Relaxed structures from a DFT study of NH2 adsorbed on hydroxylated α-Al2O3(0001), with 15.3 bridging OH per nm²

They can include metastable forms and reference structures, such as a clean host or a free molecule. Learned potentials proposed many of the starting structures, and made any amorphous part.

A slab (Al49H23NO84, net moment 1 μB), relaxed in r2SCAN+rVV10 with the first 35 atoms held:
157
Lattice="12.5758 0 0 -6.2879 10.891 0 0 0 24" pbc="T T F"
Al 0.001 0 5
Al 8.085 1.556 5
Al 3.594 3.112 5
Al -0.897 4.668 5
Al 7.187 6.224 5
Al 2.696 7.78 5
Al -1.796 9.335 5
O 11.002 0.59 5.137
O 1.299 1.069 5.137
O 3.871 1.453 5.137
O 6.511 2.146 5.137
O 9.383 2.625 5.137
O -0.621 3.009 5.137
O 2.019 3.702 5.137
O 4.892 4.181 5.137
O 7.464 4.565 5.137
O -2.472 5.258 5.137
O 0.401 5.737 5.137
O 2.972 6.121 5.137
O 5.612 6.814 5.137
O -4.091 7.293 5.137
O -1.519 7.677 5.137
O 1.121 8.369 5.137
O 3.994 8.848 5.137
O 6.565 9.233 5.137
O -3.37 9.925 5.137
O -0.498 10.404 5.137
O 2.074 10.789 5.137
Al 5.391 1.038 6.002
Al 0.899 2.594 6.002
Al 8.984 4.149 6.002
Al 4.492 5.705 6.002
Al 0.001 7.261 6.002
Al -4.49 8.817 6.002
Al 3.594 10.373 6.002
Al 2.695 0.52 6.281
Al 10.78 2.075 6.28
Al 6.288 3.631 6.282
Al 1.798 5.187 6.281
Al -2.694 6.742 6.281
Al 5.391 8.299 6.281
Al 0.899 9.854 6.28
O 4.274 0.066 7.282
O 6.788 0.559 7.278
O 9.597 0.933 7.278
O -0.216 1.622 7.279
O 2.298 2.115 7.278
O 5.105 2.488 7.281
O 7.868 3.177 7.281
O 10.381 3.671 7.278
O 0.615 4.045 7.278
O 3.378 4.733 7.28
O 5.891 5.226 7.279
O 8.699 5.601 7.279
O -1.114 6.289 7.281
O 1.4 6.782 7.278
O 4.209 7.156 7.279
O 6.971 7.845 7.281
O -3.092 8.339 7.279
O -0.283 8.712 7.278
O 2.479 9.4 7.28
O 4.993 9.894 7.277
O -4.774 10.267 7.279
Al -1.795 9.334 8.148
Al 0.002 0 8.15
Al 8.085 1.554 8.15
Al 3.593 3.111 8.154
Al -0.896 4.666 8.15
Al 7.188 6.223 8.152
Al 2.698 7.777 8.15
Al 5.384 1.04 8.612
Al 0.897 2.593 8.612
Al 8.98 4.15 8.611
Al 4.49 5.704 8.613
Al 0 7.26 8.61
Al -4.494 8.819 8.613
Al 3.592 10.373 8.61
O 8.361 0.121 9.461
O 11.184 0.477 9.464
O 1.11 0.961 9.46
O 3.865 1.674 9.47
O 6.693 2.033 9.47
O 9.196 2.521 9.465
O -0.623 3.234 9.462
O 2.204 3.592 9.463
O 4.705 4.075 9.469
O 7.462 4.789 9.465
O -2.289 5.146 9.468
O 0.214 5.633 9.466
O 2.971 6.343 9.464
O 5.797 6.701 9.469
O 8.299 7.19 9.468
O -1.52 7.899 9.462
O 1.307 8.256 9.466
O 3.807 8.743 9.466
O 6.563 9.454 9.464
O -3.188 9.812 9.477
O -0.682 10.298 9.463
Al 2.687 0.517 10.401
Al 10.78 2.073 10.384
Al 6.289 3.63 10.389
Al 1.798 5.183 10.386
Al -2.694 6.742 10.384
Al 5.391 8.297 10.388
Al 0.905 9.853 10.381
Al 12.553 0.019 10.719
Al 8.063 1.577 10.722
Al 3.571 3.127 10.729
Al -0.922 4.687 10.721
Al 7.164 6.246 10.724
Al 2.674 7.797 10.722
Al -1.809 9.35 10.714
O 6.942 0.441 11.611
H 4.838 0.617 11.621
O 9.604 1.099 11.566
O -0.426 1.544 11.62
O 2.427 2.005 11.585
H 0.329 2.157 11.634
O 5.115 2.652 11.569
O 7.663 3.098 11.629
O -2.046 3.555 11.609
O 0.619 4.214 11.568
O 3.17 4.65 11.631
O 6.041 5.111 11.612
O 8.707 5.772 11.569
O -1.319 6.211 11.627
O 1.55 6.665 11.611
H -0.561 6.82 11.642
O 4.215 7.321 11.569
O 6.763 7.766 11.63
O -2.93 8.227 11.622
O -0.268 8.873 11.561
O 2.275 9.32 11.627
O 5.138 9.779 11.608
H 3.031 9.932 11.647
O -4.778 10.452 11.589
O -2.192 10.878 11.619
H 8.418 3.71 11.65
H 3.924 5.264 11.652
H 7.509 8.389 11.663
H 7.352 0.149 12.429
H -1.646 3.265 12.432
H 6.437 4.824 12.438
H 1.953 6.375 12.433
H -2.508 7.91 12.424
H 5.537 9.504 12.438
H 9.778 1.355 12.471
H 2.615 1.782 12.5
H 5.274 2.904 12.478
H 0.783 4.474 12.474
H 8.87 6.036 12.474
H 4.384 7.584 12.472
H -0.081 9.119 12.466
H -4.682 10.774 12.492
H -2.795 10.786 13.47
N 2.786 0.215 14.155
H -3.209 10.747 15.068

A slab (Al49H23NO84, net moment 1 μB), relaxed in r2SCAN+rVV10 with the first 35 atoms held:
157
Lattice="12.5758 0 0 -6.2879 10.891 0 0 0 24" pbc="T T F"
Al 0.001 0 5
Al 8.085 1.556 5
Al 3.594 3.112 5
Al -0.897 4.668 5
Al 7.187 6.224 5
Al 2.696 7.78 5
Al -1.796 9.335 5
O 11.002 0.59 5.137
O 1.299 1.069 5.137
O 3.871 1.453 5.137
O 6.511 2.146 5.137
O 9.383 2.625 5.137
O -0.621 3.009 5.137
O 2.019 3.702 5.137
O 4.892 4.181 5.137
O 7.464 4.565 5.137
O -2.472 5.258 5.137
O 0.401 5.737 5.137
O 2.972 6.121 5.137
O 5.612 6.814 5.137
O -4.091 7.293 5.137
O -1.519 7.677 5.137
O 1.121 8.369 5.137
O 3.994 8.848 5.137
O 6.565 9.233 5.137
O -3.37 9.925 5.137
O -0.498 10.404 5.137
O 2.074 10.789 5.137
Al 5.391 1.038 6.002
Al 0.899 2.594 6.002
Al 8.984 4.149 6.002
Al 4.492 5.705 6.002
Al 0.001 7.261 6.002
Al -4.49 8.817 6.002
Al 3.594 10.373 6.002
Al 2.696 0.519 6.28
Al 10.78 2.075 6.281
Al 6.289 3.631 6.281
Al 1.797 5.187 6.281
Al -2.694 6.742 6.281
Al 5.39 8.299 6.281
Al 0.899 9.854 6.281
O 4.274 0.066 7.281
O 6.788 0.56 7.278
O 9.598 0.933 7.28
O -0.216 1.622 7.28
O 2.298 2.115 7.278
O 5.106 2.489 7.279
O 7.868 3.177 7.282
O 10.382 3.671 7.278
O 0.615 4.045 7.279
O 3.377 4.733 7.28
O 5.891 5.227 7.278
O 8.7 5.601 7.279
O -1.114 6.289 7.28
O 1.399 6.782 7.277
O 4.208 7.156 7.279
O 6.97 7.845 7.281
O -3.093 8.339 7.278
O -0.283 8.712 7.278
O 2.479 9.401 7.28
O 4.993 9.894 7.278
O -4.774 10.268 7.28
Al 3.595 3.111 8.149
Al -1.794 9.334 8.149
Al -6.288 10.89 8.149
Al 8.086 1.554 8.154
Al -0.897 4.667 8.151
Al 7.188 6.222 8.151
Al 2.696 7.778 8.151
Al 5.389 1.037 8.61
Al 0.895 2.596 8.611
Al 8.981 4.149 8.612
Al 4.489 5.707 8.611
Al -0.001 7.262 8.611
Al -4.493 8.818 8.612
Al 3.589 10.373 8.613
O 8.358 0.12 9.465
O 11.186 0.478 9.467
O 1.112 0.966 9.465
O 3.87 1.676 9.466
O 6.693 2.033 9.47
O 9.196 2.52 9.468
O -0.623 3.233 9.464
O 2.203 3.59 9.467
O 4.707 4.076 9.466
O 7.463 4.789 9.464
O -2.289 5.146 9.468
O 0.214 5.631 9.465
O 2.971 6.343 9.463
O 5.797 6.701 9.469
O 8.299 7.19 9.468
O -1.524 7.899 9.458
O 1.307 8.257 9.463
O 3.81 8.743 9.464
O 6.565 9.457 9.465
O -3.187 9.813 9.473
O -0.686 10.299 9.464
Al 2.692 0.519 10.381
Al 10.779 2.074 10.388
Al 6.292 3.629 10.385
Al 1.798 5.187 10.389
Al -2.693 6.742 10.386
Al 5.391 8.297 10.387
Al 0.898 9.847 10.397
Al 12.552 0.02 10.72
Al 8.062 1.57 10.729
Al 3.572 3.136 10.719
Al -0.92 4.689 10.722
Al 7.165 6.245 10.723
Al 2.674 7.801 10.721
Al -1.809 9.35 10.718
O 6.931 0.443 11.606
H 4.833 0.62 11.591
O 9.607 1.098 11.566
O -0.421 1.542 11.628
O 2.446 2.001 11.606
H 0.328 2.161 11.647
O 5.11 2.656 11.573
O 7.662 3.095 11.63
O -2.046 3.557 11.609
O 0.62 4.211 11.569
O 3.17 4.653 11.63
O 6.043 5.109 11.612
O 8.707 5.772 11.57
O -1.32 6.212 11.625
O 1.546 6.668 11.603
H -0.569 6.831 11.646
O 4.215 7.322 11.567
O 6.764 7.765 11.63
O -2.933 8.228 11.622
O -0.273 8.88 11.563
O 2.276 9.32 11.622
O 5.144 9.778 11.611
H 3.024 9.94 11.648
O -4.768 10.44 11.573
O -2.206 10.89 11.626
H 8.418 3.707 11.65
H 3.918 5.274 11.652
H 7.518 8.379 11.655
H 2.843 1.727 12.435
H -1.655 3.272 12.438
H 6.452 4.823 12.433
H 1.922 6.401 12.445
H -2.51 7.926 12.43
H 5.541 9.491 12.436
H 7.259 0.136 12.455
H 9.774 1.336 12.477
H 5.272 2.947 12.469
H 0.785 4.479 12.473
H 8.872 6.04 12.473
H 4.375 7.587 12.473
H -0.121 9.109 12.486
H -4.634 10.736 12.473
H -1.504 10.538 13.541
N -0.731 10.219 14.144
H -0.79 10.793 14.99

A slab (Al49H23NO84, net moment 1 μB), relaxed in r2SCAN+rVV10 with the first 35 atoms held:
157
Lattice="12.5758 0 0 -6.2879 10.891 0 0 0 24" pbc="T T F"
Al 0.001 0 5
Al 8.085 1.556 5
Al 3.594 3.112 5
Al -0.897 4.668 5
Al 7.187 6.224 5
Al 2.696 7.78 5
Al -1.796 9.335 5
O 11.002 0.59 5.137
O 1.299 1.069 5.137
O 3.871 1.453 5.137
O 6.511 2.146 5.137
O 9.383 2.625 5.137
O -0.621 3.009 5.137
O 2.019 3.702 5.137
O 4.892 4.181 5.137
O 7.464 4.565 5.137
O -2.472 5.258 5.137
O 0.401 5.737 5.137
O 2.972 6.121 5.137
O 5.612 6.814 5.137
O -4.091 7.293 5.137
O -1.519 7.677 5.137
O 1.121 8.369 5.137
O 3.994 8.848 5.137
O 6.565 9.233 5.137
O -3.37 9.925 5.137
O -0.498 10.404 5.137
O 2.074 10.789 5.137
Al 5.391 1.038 6.002
Al 0.899 2.594 6.002
Al 8.984 4.149 6.002
Al 4.492 5.705 6.002
Al 0.001 7.261 6.002
Al -4.49 8.817 6.002
Al 3.594 10.373 6.002
Al 2.695 0.519 6.28
Al 10.78 2.075 6.28
Al 6.289 3.631 6.281
Al 1.796 5.188 6.281
Al -2.693 6.742 6.281
Al 5.39 8.298 6.281
Al 0.899 9.854 6.28
O 4.272 0.068 7.285
O 6.787 0.56 7.278
O 9.598 0.932 7.278
O -0.216 1.621 7.278
O 2.297 2.115 7.28
O 5.103 2.487 7.282
O 7.869 3.176 7.281
O 10.384 3.67 7.279
O 0.614 4.044 7.279
O 3.377 4.734 7.28
O 5.892 5.226 7.277
O 8.702 5.599 7.278
O -1.115 6.29 7.28
O 1.399 6.784 7.277
O 4.21 7.156 7.278
O 6.972 7.843 7.281
O -3.092 8.34 7.279
O -0.283 8.715 7.277
O 2.48 9.401 7.28
O 4.993 9.893 7.276
O -4.775 10.268 7.28
Al 0 0 8.145
Al -1.794 9.335 8.149
Al 8.086 1.553 8.15
Al 3.591 3.115 8.151
Al -0.897 4.67 8.158
Al 7.191 6.218 8.151
Al 2.697 7.777 8.154
Al 5.382 1.042 8.613
Al 0.896 2.597 8.609
Al 8.988 4.147 8.613
Al 4.491 5.707 8.61
Al 0 7.264 8.612
Al -4.492 8.813 8.611
Al 3.589 10.369 8.609
O 8.36 0.122 9.461
O 11.183 0.47 9.463
O 1.103 0.963 9.465
O 3.857 1.68 9.479
O 6.692 2.034 9.47
O 9.199 2.518 9.468
O -0.617 3.219 9.469
O 2.201 3.598 9.47
O 4.712 4.074 9.46
O 7.468 4.785 9.463
O -2.28 5.135 9.469
O 0.212 5.633 9.46
O 2.974 6.352 9.457
O 5.803 6.695 9.467
O 8.307 7.185 9.467
O -1.521 7.906 9.46
O 1.308 8.264 9.462
O 3.811 8.743 9.467
O 6.563 9.446 9.463
O -3.194 9.815 9.477
O -0.688 10.303 9.465
Al 2.676 0.521 10.387
Al 10.784 2.066 10.388
Al 6.294 3.629 10.387
Al 1.799 5.217 10.394
Al -2.678 6.733 10.383
Al 5.391 8.278 10.389
Al 0.901 9.856 10.383
Al 8.066 1.577 10.721
Al 3.581 3.149 10.716
Al -0.89 4.67 10.738
Al 7.178 6.239 10.722
Al 2.679 7.808 10.732
Al -1.819 9.359 10.718
Al 6.25 10.87 10.709
O 4.073 0.013 11.611
O 6.937 0.449 11.608
H 4.824 0.635 11.614
O 9.605 1.095 11.568
O -0.442 1.487 11.641
H 0.393 1.971 11.649
O 2.375 2.065 11.608
O 5.105 2.653 11.573
O 7.665 3.096 11.628
O -2.017 3.539 11.618
H 8.415 3.715 11.649
O 0.65 4.336 11.632
O 3.188 4.67 11.608
O 6.05 5.107 11.608
H 3.932 5.293 11.641
O 8.719 5.763 11.567
O -1.313 6.208 11.611
O 1.53 6.701 11.579
H -0.541 6.799 11.64
O 4.219 7.309 11.562
O 6.771 7.756 11.63
O -2.929 8.227 11.625
O -0.278 8.893 11.562
O 2.274 9.332 11.628
O 5.132 9.751 11.607
H 3.024 9.95 11.65
O -4.778 10.464 11.582
H 7.523 8.372 11.663
H 1.078 3.509 11.867
H 7.335 0.157 12.431
H 6.443 4.823 12.437
H 1.764 6.332 12.433
H -2.499 7.904 12.421
H 5.523 9.482 12.442
H 9.773 1.363 12.471
H 2.622 1.795 12.501
H 5.257 2.931 12.476
H -1.62 3.282 12.455
H 8.89 6.017 12.473
H 4.386 7.54 12.475
H -0.074 9.103 12.472
H -4.68 10.767 12.492
H -2.792 10.806 13.505
N 2.781 0.298 14.145
H 3.064 0.042 15.094

A slab (Al49H23NO84, net moment 1 μB), relaxed in r2SCAN+rVV10 with the first 35 atoms held:
157
Lattice="12.5758 0 0 -6.2879 10.891 0 0 0 24" pbc="T T F"
Al 0.001 0 5
Al 8.085 1.556 5
Al 3.594 3.112 5
Al -0.897 4.668 5
Al 7.187 6.224 5
Al 2.696 7.78 5
Al -1.796 9.335 5
O 11.002 0.59 5.137
O 1.299 1.069 5.137
O 3.871 1.453 5.137
O 6.511 2.146 5.137
O 9.383 2.625 5.137
O -0.621 3.009 5.137
O 2.019 3.702 5.137
O 4.892 4.181 5.137
O 7.464 4.565 5.137
O -2.472 5.258 5.137
O 0.401 5.737 5.137
O 2.972 6.121 5.137
O 5.612 6.814 5.137
O -4.091 7.293 5.137
O -1.519 7.677 5.137
O 1.121 8.369 5.137
O 3.994 8.848 5.137
O 6.565 9.233 5.137
O -3.37 9.925 5.137
O -0.498 10.404 5.137
O 2.074 10.789 5.137
Al 5.391 1.038 6.002
Al 0.899 2.594 6.002
Al 8.984 4.149 6.002
Al 4.492 5.705 6.002
Al 0.001 7.261 6.002
Al -4.49 8.817 6.002
Al 3.594 10.373 6.002
Al 2.696 0.519 6.28
Al 10.78 2.075 6.281
Al 6.289 3.631 6.281
Al 1.797 5.187 6.281
Al -2.694 6.742 6.281
Al 5.39 8.299 6.281
Al 0.899 9.854 6.281
O 4.274 0.066 7.281
O 6.788 0.56 7.278
O 9.598 0.933 7.28
O -0.216 1.622 7.28
O 2.298 2.115 7.278
O 5.106 2.489 7.279
O 7.868 3.177 7.282
O 10.382 3.671 7.278
O 0.615 4.045 7.279
O 3.377 4.733 7.28
O 5.891 5.227 7.278
O 8.7 5.601 7.279
O -1.114 6.289 7.28
O 1.399 6.782 7.277
O 4.208 7.156 7.279
O 6.97 7.845 7.281
O -3.093 8.34 7.278
O -0.283 8.712 7.278
O 2.479 9.401 7.28
O 4.993 9.894 7.278
O -4.774 10.268 7.28
Al 3.595 3.111 8.149
Al -1.794 9.334 8.149
Al -6.288 10.89 8.149
Al 8.086 1.554 8.154
Al -0.897 4.667 8.151
Al 7.188 6.222 8.151
Al 2.696 7.778 8.151
Al 5.389 1.037 8.61
Al 0.895 2.596 8.611
Al 8.981 4.149 8.612
Al 4.489 5.707 8.611
Al -0.001 7.262 8.611
Al -4.493 8.818 8.612
Al 3.589 10.373 8.613
O 8.358 0.12 9.465
O 11.186 0.478 9.467
O 1.112 0.966 9.465
O 3.87 1.676 9.466
O 6.693 2.033 9.47
O 9.195 2.52 9.468
O -0.623 3.233 9.464
O 2.203 3.591 9.467
O 4.707 4.076 9.466
O 7.463 4.789 9.464
O -2.289 5.146 9.468
O 0.214 5.631 9.465
O 2.971 6.343 9.463
O 5.797 6.701 9.469
O 8.299 7.19 9.468
O -1.524 7.899 9.458
O 1.307 8.257 9.463
O 3.81 8.743 9.464
O 6.565 9.457 9.465
O -3.187 9.813 9.473
O -0.686 10.299 9.464
Al 2.692 0.519 10.381
Al 10.779 2.074 10.388
Al 6.292 3.629 10.385
Al 1.798 5.187 10.388
Al -2.693 6.742 10.386
Al 5.391 8.297 10.387
Al 0.898 9.847 10.397
Al 12.552 0.021 10.72
Al 8.062 1.57 10.729
Al 3.572 3.136 10.719
Al -0.92 4.69 10.722
Al 7.165 6.244 10.723
Al 2.674 7.801 10.721
Al -1.808 9.35 10.718
O 6.931 0.443 11.606
H 4.833 0.62 11.592
O 9.607 1.098 11.566
O -0.421 1.542 11.629
O 2.445 2.002 11.606
H 0.328 2.161 11.647
O 5.11 2.656 11.573
O 7.662 3.096 11.63
O -2.046 3.557 11.609
O 0.62 4.212 11.569
O 3.17 4.653 11.63
O 6.043 5.109 11.612
O 8.707 5.772 11.57
O -1.32 6.213 11.625
O 1.546 6.668 11.603
H -0.569 6.832 11.646
O 4.215 7.322 11.567
O 6.764 7.765 11.63
O -2.933 8.228 11.622
O -0.273 8.88 11.563
O 2.276 9.321 11.622
O 5.144 9.778 11.61
H 3.025 9.94 11.648
O -4.768 10.44 11.573
O -2.206 10.889 11.627
H 8.418 3.707 11.65
H 3.919 5.273 11.652
H 7.518 8.379 11.655
H 2.843 1.728 12.436
H -1.654 3.271 12.438
H 6.452 4.823 12.433
H 1.922 6.401 12.445
H -2.51 7.926 12.43
H 5.54 9.491 12.436
H 7.26 0.136 12.455
H 9.774 1.337 12.477
H 5.272 2.948 12.469
H 0.785 4.479 12.473
H 8.873 6.039 12.473
H 4.375 7.587 12.472
H -0.122 9.109 12.487
H -4.633 10.736 12.473
H -1.506 10.537 13.541
N -0.737 10.211 14.147
H -0.807 10.768 15.003

A slab (Al49H23NO84, net moment 1 μB), relaxed in r2SCAN+rVV10 with the first 35 atoms held:
157
Lattice="12.5758 0 0 -6.2879 10.891 0 0 0 24" pbc="T T F"
Al 0 0 5
Al 8.09 1.56 5
Al 3.59 3.11 5
Al -0.9 4.67 5
Al 7.19 6.22 5
Al 2.7 7.78 5
Al -1.8 9.34 5
O 11 0.59 5.14
O 1.3 1.07 5.14
O 3.87 1.45 5.14
O 6.51 2.15 5.14
O 9.38 2.62 5.14
O -0.62 3.01 5.14
O 2.02 3.7 5.14
O 4.89 4.18 5.14
O 7.46 4.57 5.14
O -2.47 5.26 5.14
O 0.4 5.74 5.14
O 2.97 6.12 5.14
O 5.61 6.81 5.14
O -4.09 7.29 5.14
O -1.52 7.68 5.14
O 1.12 8.37 5.14
O 3.99 8.85 5.14
O 6.56 9.23 5.14
O -3.37 9.93 5.14
O -0.5 10.4 5.14
O 2.07 10.79 5.14
Al 5.39 1.04 6
Al 0.9 2.59 6
Al 8.98 4.15 6
Al 4.49 5.7 6
Al 0 7.26 6
Al -4.49 8.82 6
Al 3.59 10.37 6
Al 2.696 0.52 6.288
Al 10.78 2.075 6.285
Al 6.286 3.631 6.286
Al 1.795 5.187 6.285
Al -2.694 6.744 6.285
Al 5.389 8.296 6.285
Al 0.896 9.853 6.284
O 4.274 0.065 7.284
O 6.786 0.559 7.28
O 9.596 0.932 7.28
O -0.216 1.62 7.281
O 2.297 2.115 7.28
O 5.104 2.489 7.281
O 7.867 3.177 7.28
O 10.38 3.67 7.277
O 0.614 4.043 7.28
O 3.376 4.732 7.283
O 5.888 5.227 7.281
O 8.698 5.6 7.278
O -1.115 6.289 7.281
O 1.398 6.782 7.28
O 4.206 7.156 7.281
O 6.969 7.845 7.282
O -3.094 8.34 7.279
O -0.284 8.711 7.283
O 2.477 9.401 7.282
O 4.99 9.893 7.28
O -4.776 10.268 7.279
Al 8.084 1.555 8.152
Al 3.594 3.11 8.154
Al -0.899 4.666 8.151
Al 7.187 6.222 8.15
Al 2.693 7.778 8.151
Al -1.795 9.333 8.156
Al 6.287 10.889 8.151
Al 5.387 1.036 8.613
Al 0.895 2.595 8.612
Al 8.98 4.15 8.612
Al 4.488 5.706 8.612
Al -0.006 7.261 8.613
Al -4.493 8.816 8.61
Al 3.588 10.375 8.611
O 8.358 0.12 9.465
O 11.185 0.478 9.468
O 1.112 0.964 9.467
O 3.869 1.677 9.466
O 6.692 2.034 9.468
O 9.195 2.519 9.465
O -0.623 3.231 9.463
O 2.203 3.589 9.47
O 4.704 4.078 9.469
O 7.458 4.787 9.459
O -2.288 5.144 9.464
O 0.215 5.631 9.465
O 2.971 6.345 9.466
O 5.794 6.701 9.474
O 8.295 7.186 9.464
O -1.525 7.899 9.466
O 1.303 8.257 9.469
O 3.805 8.745 9.466
O 6.563 9.455 9.466
O -3.189 9.813 9.47
O -0.687 10.299 9.47
Al 2.697 0.516 10.386
Al 10.779 2.075 10.389
Al 6.288 3.63 10.387
Al 1.796 5.185 10.388
Al -2.696 6.735 10.398
Al 5.385 8.297 10.382
Al 0.897 9.853 10.389
Al 12.553 0.024 10.72
Al 8.061 1.577 10.723
Al 3.57 3.132 10.724
Al -0.921 4.689 10.721
Al 7.173 6.238 10.719
Al 2.67 7.799 10.721
Al -1.821 9.349 10.73
O 6.936 0.445 11.61
O 9.601 1.099 11.57
O -0.424 1.541 11.63
O 2.449 1.996 11.614
O 5.112 2.659 11.571
O 7.662 3.1 11.626
O -2.048 3.555 11.603
H 8.413 3.72 11.647
O 0.62 4.209 11.568
O 3.17 4.653 11.631
O 6.049 5.116 11.623
O 8.708 5.767 11.565
O -1.319 6.208 11.623
O 1.549 6.666 11.612
O 4.214 7.328 11.575
O 6.776 7.778 11.628
O -2.954 8.223 11.604
H 7.527 8.399 11.591
O -0.276 8.877 11.567
O 2.272 9.321 11.63
O 5.139 9.78 11.607
H 3.022 9.94 11.648
O -4.773 10.435 11.574
O -2.221 10.874 11.631
H 4.823 0.595 11.651
H 0.324 2.161 11.653
H 3.923 5.267 11.656
H -0.572 6.829 11.65
H 7.327 0.159 12.439
H 2.857 1.71 12.434
H -1.671 3.289 12.445
H 6.473 4.812 12.43
H 1.946 6.378 12.437
H 5.536 9.506 12.437
H 9.766 1.368 12.473
H 5.278 2.926 12.474
H 0.78 4.475 12.473
H 8.864 6 12.486
H 4.348 7.624 12.474
H -2.641 7.923 12.461
H -0.11 9.114 12.479
H -4.61 10.724 12.471
H 7.479 7.429 13.539
N 8.241 7.107 14.155
H 8.094 7.586 15.049
